Relaxed surfaces of Ta2C (P-3m1)

Miller indices refer to the conventional cell with roughly a = 3.1 Å, c = 4.9 Å. A slab's termination, or an adsorbate's site, needn't be the most stable one. Unless it was free, the lattice is the bulk crystal's, which may come from another functional.

A (0001) slab with O added as an adsorbate (C8OTa16), relaxed in RPBE with the first 12 atoms held:
25
Lattice="6.2723 0 0 -3.1362 5.432 0 0 0 22.4009" pbc="T T F"
Ta 1.568 0.905 6.233
Ta 4.704 0.905 6.233
Ta 0 3.621 6.233
Ta 3.136 3.621 6.233
C 0 0 7.445
C 3.136 0 7.445
C -1.568 2.716 7.445
C 1.568 2.716 7.445
Ta 0 1.811 8.695
Ta 3.136 1.811 8.695
Ta -1.568 4.527 8.695
Ta 1.568 4.527 8.695
Ta 1.568 0.914 11.2
Ta 4.704 0.905 11.208
Ta 0.008 3.617 11.2
Ta 3.129 3.617 11.2
C 3.14 0.002 12.448
C 6.268 0.002 12.448
C 1.568 2.716 12.413
C 4.704 2.711 12.448
Ta -1.568 4.527 13.599
Ta -0.013 1.803 13.691
Ta 3.147 1.804 13.69
Ta 1.568 4.54 13.69
O 4.706 0.906 14.827

A (0001) slab with O added as an adsorbate (C8OTa16), relaxed in RPBE with the first 12 atoms held:
25
Lattice="6.2723 0 0 -3.1362 5.432 0 0 0 22.4009" pbc="T T F"
Ta 1.568 0.905 6.233
Ta 4.704 0.905 6.233
Ta 0 3.621 6.233
Ta 3.136 3.621 6.233
C 0 0 7.445
C 3.136 0 7.445
C -1.568 2.716 7.445
C 1.568 2.716 7.445
Ta 0 1.811 8.695
Ta 3.136 1.811 8.695
Ta -1.568 4.527 8.695
Ta 1.568 4.527 8.695
Ta 1.579 0.911 11.187
Ta 4.694 0.911 11.187
Ta 0 3.621 11.229
Ta 3.136 3.609 11.187
C 0 0 12.341
C 3.136 0.001 12.459
C 1.569 2.716 12.459
C 4.704 2.716 12.459
Ta 3.136 1.811 13.628
Ta 0 1.751 13.702
Ta -1.62 4.557 13.702
Ta 1.62 4.557 13.702
O 0 0 14.895

A (01-11) slab with O added as an adsorbate (C12OTa24), relaxed in RPBE with the first 18 atoms held:
37
Lattice="-4.7042 5.6756 0 -4.7042 -5.6756 0 0 0 22.4397" pbc="T T F"
Ta -7.838 -1.522 6.337
Ta -4.702 -1.522 6.337
Ta -1.566 -1.522 6.337
C -6.271 -0.021 6.265
C -3.135 -0.021 6.265
C -4.703 5.655 6.265
Ta -7.84 1.463 6.624
Ta -4.703 1.463 6.624
Ta -1.567 1.463 6.624
Ta -6.271 -0.244 8.605
Ta -3.135 -0.244 8.605
Ta -4.703 5.431 8.605
C -7.84 1.297 8.781
C -4.704 1.297 8.781
C -1.568 1.297 8.781
Ta -4.705 -2.835 8.976
Ta -6.273 2.84 8.976
Ta -3.136 2.84 8.976
Ta -1.568 1.061 10.946
Ta -7.835 1.056 10.979
Ta -4.709 1.056 10.979
C -4.702 -3.073 11.149
C -3.138 2.603 11.149
C -6.272 2.612 11.174
Ta -6.272 -1.525 11.332
Ta -3.136 -1.528 11.331
Ta -4.704 4.147 11.331
Ta -4.708 -3.267 13.276
Ta -3.132 2.409 13.276
Ta -6.272 2.414 13.36
C -6.272 -1.836 13.603
Ta -1.568 -0.258 13.598
C -3.129 -1.77 13.662
Ta -7.817 -0.28 13.661
Ta -4.727 -0.28 13.662
C -4.711 3.906 13.661
O -6.272 0.813 14.622
